Relaxed surfaces of YSiRh2 (P63/mmc)

Miller indices refer to the conventional cell with roughly a = 5.5 Å, c = 15.0 Å. A slab's termination, or an adsorbate's site, needn't be the most stable one. Unless it was free, the lattice is the bulk crystal's, which may come from another functional.

A (0001) slab (24 Rh, 12 Si and 12 Y atoms), relaxed in r2SCAN:
48
Lattice="5.5165 0 0 0 9.5548 0 0 0 30.3403" pbc="T T F"
Si 0 9.533 7.855
Y 2.758 1.466 8.17
Y 0 6.376 8.311
Rh 0 1.623 9.565
Rh 1.397 8.74 9.611
Rh 4.119 8.74 9.611
Rh 1.385 3.97 9.702
Rh 4.132 3.97 9.702
Rh 2.758 6.36 9.72
Si 0 0.028 11.346
Y 2.758 1.565 11.374
Si 0 3.191 11.417
Si 2.758 4.768 11.414
Si 2.758 7.952 11.432
Y 0 6.396 11.455
Rh 0 1.59 13.189
Rh 1.382 3.979 13.219
Rh 4.134 3.979 13.219
Rh 2.758 6.36 13.225
Rh 1.37 8.758 13.187
Rh 4.147 8.758 13.187
Y 2.758 1.585 14.578
Y 0 6.368 14.609
Si 0 9.554 15.137
Si 2.758 4.778 15.203
Y 2.758 7.964 15.731
Y 0 3.193 15.762
Rh 1.376 0.798 17.121
Rh 4.141 0.798 17.121
Rh 0 7.972 17.115
Rh 2.758 3.188 17.151
Rh 1.388 5.574 17.154
Rh 4.128 5.574 17.154
Si 0 0.01 18.926
Si 2.758 1.586 18.923
Si 0 6.38 18.908
Y 2.758 7.936 18.885
Y 0 3.213 18.966
Si 2.758 4.75 18.994
Rh 1.374 0.807 20.638
Rh 4.143 0.807 20.638
Rh 0 7.972 20.621
Rh 1.361 5.592 20.729
Rh 4.155 5.592 20.729
Rh 2.758 3.154 20.775
Y 2.758 7.956 22.029
Y 0 3.312 22.17
Si 2.758 4.799 22.485

A (0001) slab with H2O added as an adsorbate (2 H, 1 O, 48 Rh, 24 Si and 24 Y atoms), relaxed in r2SCAN with the first 50 atoms held:
99
Lattice="5.5165 9.5548 0 -5.5165 9.5548 0 0 0 30.3403" pbc="T T F"
Si 0 9.533 6.605
Si 0 19.088 6.605
Y -2.758 11.02 6.92
Y 2.758 11.02 6.92
Y 0 6.376 7.061
Y 0 15.931 7.061
Rh 0 1.623 8.315
Rh 0 11.178 8.315
Rh -4.119 8.74 8.361
Rh -1.397 8.74 8.361
Rh 1.397 8.74 8.361
Rh 4.119 8.74 8.361
Rh -1.385 3.97 8.452
Rh 1.385 3.97 8.452
Rh -2.758 6.36 8.47
Rh 2.758 6.36 8.47
Rh -1.385 13.525 8.452
Rh 1.385 13.525 8.452
Si 0 0.028 10.096
Si 0 9.582 10.096
Y -2.758 11.119 10.124
Y 2.758 11.119 10.124
Si 0 3.191 10.167
Y 0 6.396 10.205
Si -2.758 7.952 10.182
Si 2.758 7.952 10.182
Si 0 12.746 10.167
Si -2.758 14.322 10.164
Si 2.758 14.322 10.164
Y 0 15.951 10.205
Rh 0 1.59 11.939
Rh -4.147 8.758 11.937
Rh -1.37 8.758 11.937
Rh 1.37 8.758 11.937
Rh 4.147 8.758 11.937
Rh 0 11.145 11.939
Rh -1.382 3.979 11.969
Rh 1.382 3.979 11.969
Rh -2.758 6.36 11.975
Rh 2.758 6.36 11.975
Rh -1.382 13.534 11.969
Rh 1.382 13.534 11.969
Y -2.758 11.139 13.328
Y 2.758 11.139 13.328
Y 0 6.368 13.359
Y 0 15.923 13.359
Si 0 -0.001 13.887
Si 0 9.554 13.887
Si -2.758 4.778 13.953
Si 2.758 4.778 13.953
Y -0.002 3.193 14.513
Y -2.759 7.963 14.49
Y 2.758 7.962 14.479
Y 0 12.749 14.515
Rh -1.39 5.576 15.903
Rh 1.385 5.57 15.909
Rh 0.003 7.972 15.864
Rh -4.141 10.352 15.874
Rh -1.375 10.353 15.882
Rh 1.379 10.354 15.862
Rh 4.142 10.352 15.865
Rh -2.761 12.743 15.888
Rh 2.759 12.741 15.905
Rh -1.393 15.124 15.912
Rh 1.387 15.128 15.899
Rh -0.002 17.525 15.864
Y 2.765 7.917 17.632
Si -0.002 0.004 17.672
Y -0.017 3.215 17.718
Si -0.007 6.385 17.662
Y -2.748 7.969 17.664
Si 0.03 9.56 17.67
Si 2.763 11.125 17.671
Si -2.768 11.173 17.668
Y 0.002 12.753 17.721
Si 2.755 14.309 17.74
Si 0.005 15.931 17.656
Si -2.772 14.284 17.753
Rh -1.344 10.408 19.349
Rh -0.019 7.981 19.376
Rh 1.394 10.345 19.4
Rh -4.132 10.353 19.378
Rh 4.158 10.356 19.39
Rh 0.007 17.517 19.369
Rh -1.376 5.595 19.479
Rh 1.346 5.597 19.485
Rh 2.773 12.699 19.518
Rh 1.334 15.104 19.471
Rh -1.381 15.156 19.474
Rh -2.78 12.708 19.562
Y -2.812 7.912 20.842
Y 2.75 7.966 20.782
Y -0.012 3.324 20.927
Y 0.007 12.928 20.93
Si -2.762 4.786 21.234
Si 2.747 4.816 21.245
H -1.103 9.674 21.928
H -2.44 10.387 21.947
O -1.993 9.608 22.353

A (0001) slab with NH3 added as an adsorbate (3 H, 1 N, 48 Rh, 24 Si and 24 Y atoms), relaxed in r2SCAN with the first 50 atoms held:
100
Lattice="5.5165 9.5548 0 -5.5165 9.5548 0 0 0 30.3403" pbc="T T F"
Si 0 9.533 6.605
Si 0 19.088 6.605
Y -2.758 11.02 6.92
Y 2.758 11.02 6.92
Y 0 6.376 7.061
Y 0 15.931 7.061
Rh 0 1.623 8.315
Rh 0 11.178 8.315
Rh -4.119 8.74 8.361
Rh -1.397 8.74 8.361
Rh 1.397 8.74 8.361
Rh 4.119 8.74 8.361
Rh -1.385 3.97 8.452
Rh 1.385 3.97 8.452
Rh -2.758 6.36 8.47
Rh 2.758 6.36 8.47
Rh -1.385 13.525 8.452
Rh 1.385 13.525 8.452
Si 0 0.028 10.096
Si 0 9.582 10.096
Y -2.758 11.119 10.124
Y 2.758 11.119 10.124
Si 0 3.191 10.167
Y 0 6.396 10.205
Si -2.758 7.952 10.182
Si 2.758 7.952 10.182
Si 0 12.746 10.167
Si -2.758 14.322 10.164
Si 2.758 14.322 10.164
Y 0 15.951 10.205
Rh 0 1.59 11.939
Rh -4.147 8.758 11.937
Rh -1.37 8.758 11.937
Rh 1.37 8.758 11.937
Rh 4.147 8.758 11.937
Rh 0 11.145 11.939
Rh -1.382 3.979 11.969
Rh 1.382 3.979 11.969
Rh -2.758 6.36 11.975
Rh 2.758 6.36 11.975
Rh -1.382 13.534 11.969
Rh 1.382 13.534 11.969
Y -2.758 11.139 13.328
Y 2.758 11.139 13.328
Y 0 6.368 13.359
Y 0 15.923 13.359
Si 0 -0.001 13.887
Si 0 9.554 13.887
Si -2.758 4.778 13.953
Si 2.758 4.778 13.953
Y 0 3.194 14.513
Y -2.758 7.964 14.484
Y 2.758 7.963 14.478
Y 0 12.749 14.513
Rh -1.389 5.575 15.903
Rh 1.39 5.571 15.908
Rh 0.001 7.972 15.864
Rh -4.141 10.353 15.875
Rh -1.376 10.353 15.874
Rh 1.376 10.354 15.868
Rh 4.14 10.354 15.868
Rh -2.758 12.742 15.898
Rh 2.758 12.743 15.901
Rh -1.39 15.126 15.908
Rh 1.389 15.13 15.904
Rh -0.001 17.527 15.864
Y -2.759 7.94 17.647
Y 2.758 7.935 17.63
Y -0.005 3.211 17.716
Si 0 6.38 17.659
Si 0.006 9.563 17.673
Si 5.51 9.563 17.673
Si 2.758 11.14 17.672
Si -2.758 11.152 17.674
Y 0.005 12.766 17.717
Si 2.758 14.305 17.743
Si -0.001 15.935 17.659
Si -2.758 14.292 17.753
Rh 0.001 7.973 19.369
Rh -4.15 10.374 19.381
Rh -1.367 10.373 19.381
Rh 1.373 10.363 19.389
Rh 4.142 10.363 19.39
Rh -0.001 17.528 19.369
Rh -1.355 5.58 19.475
Rh 1.364 5.594 19.482
Rh 2.757 12.709 19.527
Rh -1.364 15.148 19.483
Rh 1.355 15.136 19.474
Rh -2.758 12.706 19.553
Y -2.758 8.014 20.805
Y 2.758 7.954 20.776
Y -0.016 3.351 20.92
Y 0.015 12.902 20.921
Si -2.759 4.815 21.234
Si 2.758 4.804 21.252
H -2.78 10.301 22.365
N -2.799 9.402 22.86
H -3.644 9.389 23.422
H -2.005 9.388 23.492

A (0001) slab with NH3 added as an adsorbate (3 H, 1 N, 48 Rh, 24 Si and 24 Y atoms), relaxed in r2SCAN with the first 50 atoms held:
100
Lattice="5.5165 9.5548 0 -5.5165 9.5548 0 0 0 30.3403" pbc="T T F"
Si 0 9.533 6.605
Si 0 19.088 6.605
Y -2.758 11.02 6.92
Y 2.758 11.02 6.92
Y 0 6.376 7.061
Y 0 15.931 7.061
Rh 0 1.623 8.315
Rh 0 11.178 8.315
Rh -4.119 8.74 8.361
Rh -1.397 8.74 8.361
Rh 1.397 8.74 8.361
Rh 4.119 8.74 8.361
Rh -1.385 3.97 8.452
Rh 1.385 3.97 8.452
Rh -2.758 6.36 8.47
Rh 2.758 6.36 8.47
Rh -1.385 13.525 8.452
Rh 1.385 13.525 8.452
Si 0 0.028 10.096
Si 0 9.582 10.096
Y -2.758 11.119 10.124
Y 2.758 11.119 10.124
Si 0 3.191 10.167
Y 0 6.396 10.205
Si -2.758 7.952 10.182
Si 2.758 7.952 10.182
Si 0 12.746 10.167
Si -2.758 14.322 10.164
Si 2.758 14.322 10.164
Y 0 15.951 10.205
Rh 0 1.59 11.939
Rh -4.147 8.758 11.937
Rh -1.37 8.758 11.937
Rh 1.37 8.758 11.937
Rh 4.147 8.758 11.937
Rh 0 11.145 11.939
Rh -1.382 3.979 11.969
Rh 1.382 3.979 11.969
Rh -2.758 6.36 11.975
Rh 2.758 6.36 11.975
Rh -1.382 13.534 11.969
Rh 1.382 13.534 11.969
Y -2.758 11.139 13.328
Y 2.758 11.139 13.328
Y 0 6.368 13.359
Y 0 15.923 13.359
Si 0 -0.001 13.887
Si 0 9.554 13.887
Si -2.758 4.778 13.953
Si 2.758 4.778 13.953
Y 0 3.191 14.515
Y -2.758 7.963 14.479
Y 2.758 7.963 14.479
Y 0 12.748 14.511
Rh -1.387 5.571 15.904
Rh 1.387 5.571 15.904
Rh 0 7.971 15.87
Rh -4.14 10.351 15.873
Rh -1.376 10.352 15.87
Rh 1.376 10.352 15.87
Rh 4.14 10.351 15.873
Rh -2.76 12.742 15.902
Rh 2.759 12.742 15.903
Rh -1.391 15.126 15.908
Rh 1.391 15.126 15.907
Rh 0 17.528 15.858
Y -2.751 7.934 17.632
Y 2.751 7.933 17.631
Si 0 0.005 17.674
Y -0.001 3.211 17.724
Si 0 6.37 17.664
Si 0 9.567 17.677
Si -2.756 11.144 17.674
Si 2.755 11.144 17.674
Y 0 12.775 17.712
Si -2.769 14.302 17.75
Si 2.769 14.303 17.75
Si 0 15.946 17.652
Rh 0 7.969 19.37
Rh -4.137 10.35 19.385
Rh -1.374 10.361 19.39
Rh 1.373 10.361 19.39
Rh 4.136 10.35 19.384
Rh 0 17.525 19.373
Rh -1.363 5.592 19.493
Rh 1.363 5.592 19.493
Rh -2.748 12.706 19.532
Rh 2.748 12.706 19.532
Rh -1.358 15.144 19.47
Rh 1.358 15.145 19.47
Y -2.751 7.95 20.776
Y 2.75 7.95 20.775
Y 0 3.209 20.932
Y 0 12.86 20.914
Si -2.776 4.808 21.236
Si 2.777 4.808 21.236
N 0.004 3.343 23.404
H -0.81 3.905 23.645
H 0.837 3.876 23.646
H -0.012 2.505 23.974

A (11-24) slab (48 Rh, 24 Si and 24 Y atoms), relaxed in r2SCAN:
96
Lattice="9.5548 0 0 0 18.653 0 0 0 24.0797" pbc="T T F"
Rh 3.063 0.226 7.972
Rh 6.492 9.552 7.972
Y 3.105 5.482 8.357
Y 6.45 14.809 8.357
Si 1.339 1.671 8.585
Si 4.783 1.679 8.582
Si 4.772 11.005 8.582
Si 8.216 10.998 8.585
Si 0.156 6.327 8.7
Y 6.612 6.589 8.745
Si 9.399 15.654 8.7
Y 2.943 15.915 8.745
Rh 5.52 3.936 8.837
Rh 0.575 3.958 8.826
Rh 4.035 13.263 8.837
Rh 8.98 13.285 8.826
Y 7.827 0.949 8.888
Rh 4.15 8.717 8.933
Rh 8.884 8.675 8.937
Y 1.728 10.276 8.888
Rh 0.671 18.001 8.937
Rh 5.405 18.044 8.933
Rh 3.063 2.903 9.724
Rh 6.492 12.23 9.724
Rh 1.73 7.656 9.96
Rh 7.825 16.982 9.96
Y 7.905 3.894 10.585
Y 1.65 13.22 10.585
Y 6.502 9.204 10.74
Y 3.053 18.53 10.74
Rh 4.171 6.722 10.781
Rh 5.384 16.048 10.781
Rh 0.665 1.925 10.852
Rh 5.483 1.986 10.856
Rh 8.854 6.736 10.895
Rh 4.072 11.312 10.856
Rh 8.89 11.251 10.852
Rh 0.701 16.062 10.895
Si 4.778 4.398 11.015
Si 4.776 13.724 11.015
Si 3.356 8.996 11.103
Si 6.198 18.322 11.103
Si 0.089 8.99 11.156
Si 9.466 18.317 11.156
Y 1.604 4.883 11.29
Y 7.951 14.21 11.29
Rh 7.838 1.169 12.022
Rh 1.717 10.496 12.022
Rh 6.494 6.064 12.057
Rh 3.061 15.39 12.057
Y 3.173 2.35 12.79
Y 6.382 11.676 12.79
Si 4.866 7.569 12.924
Si 4.689 16.896 12.924
Si 8.134 7.564 12.977
Si 1.421 16.89 12.977
Si 9.554 2.835 13.065
Si 0.001 12.162 13.065
Rh 5.478 0.497 13.185
Rh 8.85 5.247 13.224
Rh 4.112 5.308 13.228
Rh 4.077 9.824 13.185
Rh 0.705 14.573 13.224
Rh 5.442 14.635 13.228
Rh 0.606 0.511 13.299
Y 1.725 7.356 13.34
Rh 8.949 9.838 13.299
Y 7.83 16.682 13.34
Y 6.427 3.339 13.495
Y 3.128 12.666 13.495
Rh 6.507 8.904 14.12
Rh 3.047 18.23 14.12
Rh 1.715 4.33 14.356
Rh 7.84 13.656 14.356
Rh 8.927 7.842 15.147
Rh 4.106 7.885 15.142
Rh 0.628 17.169 15.147
Rh 5.449 17.211 15.142
Rh 8.812 3.297 15.243
Y 6.506 6.284 15.192
Rh 0.743 12.623 15.243
Y 3.049 15.61 15.192
Y 7.72 0.644 15.335
Rh 4.203 3.275 15.253
Y 1.834 9.971 15.335
Rh 5.352 12.601 15.253
Si 4.621 0.906 15.38
Si 4.933 10.232 15.38
Si 3.438 5.562 15.495
Si 9.549 5.554 15.498
Si 0.006 14.881 15.498
Si 6.116 14.888 15.495
Y 1.672 1.751 15.723
Y 7.883 11.077 15.723
Rh 1.714 7.007 16.108
Rh 7.84 16.334 16.108

A (11-24) slab with H2O added as an adsorbate (2 H, 1 O, 48 Rh, 24 Si and 24 Y atoms), relaxed in r2SCAN with the first 48 atoms held:
99
Lattice="9.5548 0 0 0 18.653 0 0 0 24.0797" pbc="T T F"
Rh 3.063 0.226 6.722
Rh 6.492 9.552 6.722
Y 3.105 5.482 7.107
Y 6.45 14.809 7.107
Si 1.339 1.671 7.335
Si 4.783 1.679 7.332
Si 4.772 11.005 7.332
Si 8.216 10.998 7.335
Si 0.156 6.327 7.45
Y 6.612 6.589 7.495
Si 9.399 15.654 7.45
Y 2.943 15.915 7.495
Y 7.827 0.949 7.638
Rh 5.52 3.936 7.587
Rh 0.575 3.958 7.576
Y 1.728 10.276 7.638
Rh 4.035 13.263 7.587
Rh 8.98 13.285 7.576
Rh 4.15 8.717 7.683
Rh 8.884 8.675 7.687
Rh 0.671 18.001 7.687
Rh 5.405 18.044 7.683
Rh 3.063 2.903 8.474
Rh 6.492 12.23 8.474
Rh 1.73 7.656 8.71
Rh 7.825 16.982 8.71
Y 7.905 3.894 9.335
Y 1.65 13.22 9.335
Rh 4.171 6.722 9.531
Y 6.502 9.204 9.49
Rh 5.384 16.048 9.531
Y 3.053 18.53 9.49
Rh 0.665 1.925 9.602
Rh 5.483 1.986 9.606
Rh 8.854 6.736 9.645
Rh 4.072 11.312 9.606
Rh 8.89 11.251 9.602
Rh 0.701 16.062 9.645
Si 4.778 4.398 9.765
Si 4.776 13.724 9.765
Si 0.089 8.99 9.906
Si 3.356 8.996 9.853
Si 6.198 18.322 9.853
Si 9.466 18.317 9.906
Y 1.604 4.883 10.04
Y 7.951 14.21 10.04
Rh 7.838 1.169 10.772
Rh 1.717 10.496 10.772
Rh 6.494 6.065 10.81
Rh 3.059 15.386 10.798
Y 3.172 2.351 11.536
Y 6.385 11.673 11.53
Si 4.865 7.573 11.673
Si 8.136 7.569 11.727
Si 1.439 16.883 11.733
Si 4.671 16.891 11.683
Si 9.55 2.83 11.82
Si 0.006 12.162 11.793
Rh 5.473 0.496 11.929
Rh 4.078 9.829 11.935
Rh 0.61 0.506 12.045
Rh 4.111 5.311 11.978
Rh 8.85 5.25 11.974
Rh 0.713 14.568 11.973
Rh 5.431 14.632 11.981
Y 1.725 7.361 12.091
Rh 8.949 9.842 12.052
Y 7.83 16.682 12.081
Y 6.425 3.341 12.244
Y 3.12 12.673 12.256
Rh 6.506 8.906 12.871
Rh 3.046 18.249 12.881
Rh 1.715 4.33 13.106
Rh 7.839 13.651 13.079
Y 6.506 6.288 13.942
Rh 8.928 7.845 13.899
Rh 4.104 7.887 13.891
Rh 0.626 17.157 13.888
Rh 5.457 17.213 13.89
Rh 4.205 3.279 14.002
Rh 8.81 3.303 13.995
Rh 0.714 12.597 13.987
Rh 5.379 12.587 14.001
Y 7.728 0.649 14.071
Si 4.633 0.913 14.13
Y 1.828 9.968 14.104
Si 4.928 10.231 14.137
Y 3.053 15.634 14.062
Si 3.438 5.563 14.245
Si 9.55 5.558 14.246
Si -0.001 14.861 14.24
Si 6.141 14.888 14.228
Y 1.675 1.758 14.472
Y 7.885 11.072 14.483
Rh 1.715 7.005 14.863
Rh 7.849 16.333 14.855
H 2.352 13.67 15.923
H 3.89 13.764 16.027
O 3.082 14.312 16.061

A (11-24) slab with NH3 added as an adsorbate (3 H, 1 N, 48 Rh, 24 Si and 24 Y atoms), relaxed in r2SCAN with the first 48 atoms held:
100
Lattice="9.5548 0 0 0 18.653 0 0 0 24.0797" pbc="T T F"
Rh 3.063 0.226 6.722
Rh 6.492 9.552 6.722
Y 3.105 5.482 7.107
Y 6.45 14.809 7.107
Si 1.339 1.671 7.335
Si 4.783 1.679 7.332
Si 4.772 11.005 7.332
Si 8.216 10.998 7.335
Si 0.156 6.327 7.45
Y 6.612 6.589 7.495
Si 9.399 15.654 7.45
Y 2.943 15.915 7.495
Y 7.827 0.949 7.638
Rh 5.52 3.936 7.587
Rh 0.575 3.958 7.576
Y 1.728 10.276 7.638
Rh 4.035 13.263 7.587
Rh 8.98 13.285 7.576
Rh 4.15 8.717 7.683
Rh 8.884 8.675 7.687
Rh 0.671 18.001 7.687
Rh 5.405 18.044 7.683
Rh 3.063 2.903 8.474
Rh 6.492 12.23 8.474
Rh 1.73 7.656 8.71
Rh 7.825 16.982 8.71
Y 7.905 3.894 9.335
Y 1.65 13.22 9.335
Rh 4.171 6.722 9.531
Y 6.502 9.204 9.49
Rh 5.384 16.048 9.531
Y 3.053 18.53 9.49
Rh 0.665 1.925 9.602
Rh 5.483 1.986 9.606
Rh 8.854 6.736 9.645
Rh 4.072 11.312 9.606
Rh 8.89 11.251 9.602
Rh 0.701 16.062 9.645
Si 4.778 4.398 9.765
Si 4.776 13.724 9.765
Si 0.089 8.99 9.906
Si 3.356 8.996 9.853
Si 6.198 18.322 9.853
Si 9.466 18.317 9.906
Y 1.604 4.883 10.04
Y 7.951 14.21 10.04
Rh 7.838 1.169 10.772
Rh 1.717 10.496 10.772
Rh 6.494 6.065 10.806
Rh 3.063 15.386 10.804
Y 6.382 11.676 11.538
Y 3.164 2.347 11.554
Si 4.866 7.57 11.674
Si 8.134 7.568 11.728
Si 1.43 16.889 11.724
Si 4.689 16.897 11.676
Si 9.552 2.829 11.823
Si 0.001 12.163 11.814
Rh 5.476 0.496 11.931
Rh 4.076 9.823 11.934
Rh 0.605 0.499 12.047
Rh 4.111 5.311 11.977
Rh 8.849 5.252 11.971
Rh 8.95 9.84 12.05
Rh 0.705 14.575 11.975
Rh 5.447 14.636 11.978
Y 1.726 7.356 12.091
Y 7.83 16.674 12.09
Y 6.423 3.346 12.241
Y 3.128 12.658 12.244
Rh 6.506 8.908 12.871
Rh 3.049 18.232 12.878
Rh 1.713 4.348 13.097
Rh 7.841 13.658 13.106
Y 6.506 6.286 13.939
Rh 8.927 7.85 13.9
Rh 4.106 7.89 13.895
Y 3.055 15.599 13.924
Rh 0.629 17.158 13.894
Rh 5.453 17.214 13.897
Y 7.73 0.655 14.04
Rh 4.213 3.289 14.005
Rh 8.808 3.309 13.992
Rh 0.744 12.621 13.992
Rh 5.35 12.61 14.004
Si 4.631 0.917 14.123
Y 1.831 9.969 14.09
Si 4.932 10.241 14.127
Si 3.438 5.566 14.247
Si 9.546 5.563 14.247
Si 6.121 14.892 14.249
Si 0.008 14.875 14.255
Y 1.687 1.757 14.547
Y 7.881 11.078 14.471
Rh 1.714 7.011 14.862
Rh 7.848 16.34 14.86
H 1.257 18.51 16.674
N 1.717 0.756 16.825
H 2.665 0.556 17.131
H 1.238 1.215 17.592
